Relaxed surfaces of TmPt9Sb2 (P-3m1)

Miller indices refer to the conventional cell with roughly a = 5.7 Å, c = 7.0 Å. A slab's termination, or an adsorbate's site, needn't be the most stable one. Unless it was free, the lattice is the bulk crystal's, which may come from another functional.

A (0001) slab with H added as an adsorbate (1 H, 18 Pt, 4 Sb and 2 Tm atoms), relaxed in r2SCAN with the first 16 atoms held:
25
Lattice="5.7211 0 0 -2.8606 4.9546 0 0 0 27.0349" pbc="T T F"
Sb 2.861 1.652 6.297
Pt 0 1.64 6.452
Pt -1.44 4.134 6.452
Pt 1.44 4.134 6.452
Tm 0 0 8.716
Pt 2.861 0.009 8.752
Pt 1.438 2.473 8.752
Pt 4.283 2.473 8.752
Sb 0 3.303 11.029
Pt 1.427 0.824 11.09
Pt 4.295 0.824 11.09
Pt 2.861 3.307 11.09
Pt 0 1.647 13.445
Pt -1.434 4.131 13.445
Pt 1.434 4.131 13.445
Sb 2.861 1.652 13.506
Tm 0 0 15.832
Pt 2.841 0.001 15.788
Pt 1.441 2.494 15.788
Pt 4.3 2.46 15.788
Sb 0 3.303 18.131
Pt 4.198 0.662 18.16
Pt 1.335 0.988 18.16
Pt 3.049 3.305 18.16
H 0 0 19.039

A (0001) slab with H added as an adsorbate (1 H, 18 Pt, 4 Sb and 2 Tm atoms), relaxed in r2SCAN with the first 16 atoms held:
25
Lattice="5.7211 0 0 -2.8606 4.9546 0 0 0 27.0349" pbc="T T F"
Sb 2.861 1.652 6.297
Pt 0 1.64 6.452
Pt -1.44 4.134 6.452
Pt 1.44 4.134 6.452
Tm 0 0 8.716
Pt 2.861 0.009 8.752
Pt 1.438 2.473 8.752
Pt 4.283 2.473 8.752
Sb 0 3.303 11.029
Pt 1.427 0.824 11.09
Pt 4.295 0.824 11.09
Pt 2.861 3.307 11.09
Pt 0 1.647 13.445
Pt -1.434 4.131 13.445
Pt 1.434 4.131 13.445
Sb 2.861 1.652 13.506
Pt 1.478 2.425 15.73
Pt -1.366 2.469 15.778
Pt 0.058 4.917 15.833
Tm -2.843 4.928 15.854
Pt 1.355 0.797 18.127
Pt 2.376 3.383 18.144
Pt 4.202 1.035 18.204
Sb -0.378 3.398 18.195
H 4.439 0.696 19.721

A (0001) slab with S added as an adsorbate (18 Pt, 1 S, 4 Sb and 2 Tm atoms), relaxed in r2SCAN with the first 16 atoms held:
25
Lattice="5.7211 0 0 -2.8606 4.9546 0 0 0 27.0349" pbc="T T F"
Sb 2.861 1.652 6.297
Pt 0 1.64 6.452
Pt -1.44 4.134 6.452
Pt 1.44 4.134 6.452
Tm 0 0 8.716
Pt 2.861 0.009 8.752
Pt 1.438 2.473 8.752
Pt 4.283 2.473 8.752
Sb 0 3.303 11.029
Pt 1.427 0.824 11.09
Pt 4.295 0.824 11.09
Pt 2.861 3.307 11.09
Pt 0 1.647 13.445
Pt -1.434 4.131 13.445
Pt 1.434 4.131 13.445
Sb 2.861 1.652 13.506
Tm 0 0 15.821
Pt 2.861 0.001 15.806
Pt 1.431 2.477 15.807
Pt 4.29 2.477 15.806
Pt 1.456 0.84 18.149
Pt 4.266 0.84 18.148
Sb 0 3.303 18.128
Pt 2.861 3.273 18.149
S 0 0 19.777

A (0001) slab (18 Pt, 4 Sb and 2 Tm atoms), relaxed in r2SCAN with the first 16 atoms held:
24
Lattice="5.7211 0 0 -2.8606 4.9546 0 0 0 27.0349" pbc="T T F"
Sb 2.861 1.652 6.297
Pt 0 1.64 6.452
Pt -1.44 4.134 6.452
Pt 1.44 4.134 6.452
Tm 0 0 8.716
Pt 2.861 0.009 8.752
Pt 1.438 2.473 8.752
Pt 4.283 2.473 8.752
Sb 0 3.303 11.029
Pt 1.427 0.824 11.09
Pt 4.295 0.824 11.09
Pt 2.861 3.307 11.09
Pt 0 1.647 13.445
Pt -1.434 4.131 13.445
Pt 1.434 4.131 13.445
Sb 2.861 1.652 13.506
Tm 0 0 15.818
Pt -1.423 2.482 15.783
Pt 1.423 2.482 15.783
Pt 0 4.946 15.783
Pt 1.418 0.818 18.08
Pt 4.304 0.818 18.079
Pt 2.861 3.317 18.08
Sb 0 3.303 18.224

A (0001) slab with S added as an adsorbate (18 Pt, 1 S, 4 Sb and 2 Tm atoms), relaxed in r2SCAN with the first 16 atoms held:
25
Lattice="5.7211 0 0 -2.8606 4.9546 0 0 0 27.0349" pbc="T T F"
Sb 2.861 1.652 6.297
Pt 0 1.64 6.452
Pt -1.44 4.134 6.452
Pt 1.44 4.134 6.452
Tm 0 0 8.716
Pt 2.861 0.009 8.752
Pt 1.438 2.473 8.752
Pt 4.283 2.473 8.752
Sb 0 3.303 11.029
Pt 1.427 0.824 11.09
Pt 4.295 0.824 11.09
Pt 2.861 3.307 11.09
Pt 0 1.647 13.445
Pt -1.434 4.131 13.445
Pt 1.434 4.131 13.445
Sb 2.861 1.652 13.506
Pt 2.86 0.011 15.783
Pt 1.447 2.471 15.777
Pt 4.281 2.466 15.78
Tm -2.859 4.953 15.911
Sb 0.003 3.303 18.012
Pt 4.093 0.583 18.27
Pt 1.326 1.125 18.268
Pt 3.175 3.249 18.271
S 0.006 0.002 19.841

A (0001) slab with S added as an adsorbate (18 Pt, 1 S, 4 Sb and 2 Tm atoms), relaxed in r2SCAN with the first 16 atoms held:
25
Lattice="5.7211 0 0 -2.8606 4.9546 0 0 0 27.0349" pbc="T T F"
Sb 2.861 1.652 6.297
Pt 0 1.64 6.452
Pt -1.44 4.134 6.452
Pt 1.44 4.134 6.452
Tm 0 0 8.716
Pt 2.861 0.009 8.752
Pt 1.438 2.473 8.752
Pt 4.283 2.473 8.752
Sb 0 3.303 11.029
Pt 1.427 0.824 11.09
Pt 4.295 0.824 11.09
Pt 2.861 3.307 11.09
Pt 0 1.647 13.445
Pt -1.434 4.131 13.445
Pt 1.434 4.131 13.445
Sb 2.861 1.652 13.506
Pt 1.456 2.439 15.747
Pt -1.386 2.417 15.756
Pt 0.007 4.889 15.845
Tm 2.87 4.908 15.81
Pt 3.019 3.211 18.034
Pt 1.381 0.896 18.101
Pt 4.198 0.64 18.152
Sb -0.06 3.383 18.32
S -0.091 1.327 19.893

A (0001) slab (18 Pt, 4 Sb and 2 Tm atoms), relaxed in r2SCAN with the first 16 atoms held:
24
Lattice="5.7211 0 0 -2.8606 4.9546 0 0 0 27.0349" pbc="T T F"
Sb 2.861 1.652 6.297
Pt 0 1.64 6.452
Pt -1.44 4.134 6.452
Pt 1.44 4.134 6.452
Tm 0 0 8.716
Pt 2.861 0.009 8.752
Pt 1.438 2.473 8.752
Pt 4.283 2.473 8.752
Sb 0 3.303 11.029
Pt 1.427 0.824 11.09
Pt 4.295 0.824 11.09
Pt 2.861 3.307 11.09
Pt 0 1.647 13.445
Pt -1.434 4.131 13.445
Pt 1.434 4.131 13.445
Sb 2.861 1.652 13.506
Tm 0 0 15.841
Pt -1.412 2.459 15.776
Pt 1.437 2.501 15.774
Pt -0.024 4.946 15.777
Pt 4.191 0.639 18.102
Pt 1.317 1.009 18.101
Pt 3.074 3.311 18.102
Sb 0 3.306 18.268

A (0001) slab (18 Pt, 4 Sb and 2 Tm atoms), relaxed in HSE06+D4 with the first 16 atoms held:
24
Lattice="5.7211 0 0 -2.8606 4.9546 0 0 0 27.0349" pbc="T T F"
Sb 2.861 1.652 6.297
Pt 0 1.64 6.452
Pt -1.44 4.134 6.452
Pt 1.44 4.134 6.452
Tm 0 0 8.716
Pt 2.861 0.009 8.752
Pt 1.438 2.473 8.752
Pt 4.283 2.473 8.752
Sb 0 3.303 11.029
Pt 1.427 0.824 11.09
Pt 4.295 0.824 11.09
Pt 2.861 3.307 11.09
Pt 0 1.647 13.445
Pt -1.434 4.131 13.445
Pt 1.434 4.131 13.445
Sb 2.861 1.652 13.506
Pt -1.413 2.455 15.723
Pt 1.441 2.503 15.723
Pt -0.028 4.951 15.723
Tm 0 0 15.787
Pt 4.19 0.649 18.019
Pt 1.328 1.001 18.019
Pt 3.064 3.304 18.019
Sb 0 3.303 18.112

A (0001) slab with H added as an adsorbate (1 H, 18 Pt, 4 Sb and 2 Tm atoms), relaxed in HSE06+D4 with the first 16 atoms held:
25
Lattice="5.7211 0 0 -2.8606 4.9546 0 0 0 27.0349" pbc="T T F"
Sb 2.861 1.652 6.297
Pt 0 1.64 6.452
Pt -1.44 4.134 6.452
Pt 1.44 4.134 6.452
Tm 0 0 8.716
Pt 2.861 0.009 8.752
Pt 1.438 2.473 8.752
Pt 4.283 2.473 8.752
Sb 0 3.303 11.029
Pt 1.427 0.824 11.09
Pt 4.295 0.824 11.09
Pt 2.861 3.307 11.09
Pt 0 1.647 13.445
Pt -1.434 4.131 13.445
Pt 1.434 4.131 13.445
Sb 2.861 1.652 13.506
Pt 2.838 0.002 15.732
Pt 1.443 2.496 15.732
Pt 4.301 2.457 15.732
Tm 0 0 15.78
Sb 0 3.303 17.999
Pt 4.205 0.665 18.069
Pt 1.334 0.98 18.069
Pt 3.042 3.309 18.069
H 0 0 18.944

A (0001) slab with S added as an adsorbate (18 Pt, 1 S, 4 Sb and 2 Tm atoms), relaxed in HSE06+D4 with the first 16 atoms held:
25
Lattice="5.7211 0 0 -2.8606 4.9546 0 0 0 27.0349" pbc="T T F"
Sb 2.861 1.652 6.297
Pt 0 1.64 6.452
Pt -1.44 4.134 6.452
Pt 1.44 4.134 6.452
Tm 0 0 8.716
Pt 2.861 0.009 8.752
Pt 1.438 2.473 8.752
Pt 4.283 2.473 8.752
Sb 0 3.303 11.029
Pt 1.427 0.824 11.09
Pt 4.295 0.824 11.09
Pt 2.861 3.307 11.09
Pt 0 1.647 13.445
Pt -1.434 4.131 13.445
Pt 1.434 4.131 13.445
Sb 2.861 1.652 13.506
Pt 2.848 0.015 15.729
Pt 1.45 2.481 15.728
Pt 4.285 2.458 15.729
Tm 0 0 15.852
Sb 0.001 3.303 17.931
Pt 4.072 0.565 18.177
Pt 1.315 1.147 18.176
Pt 3.197 3.243 18.177
S 0.001 0 19.708
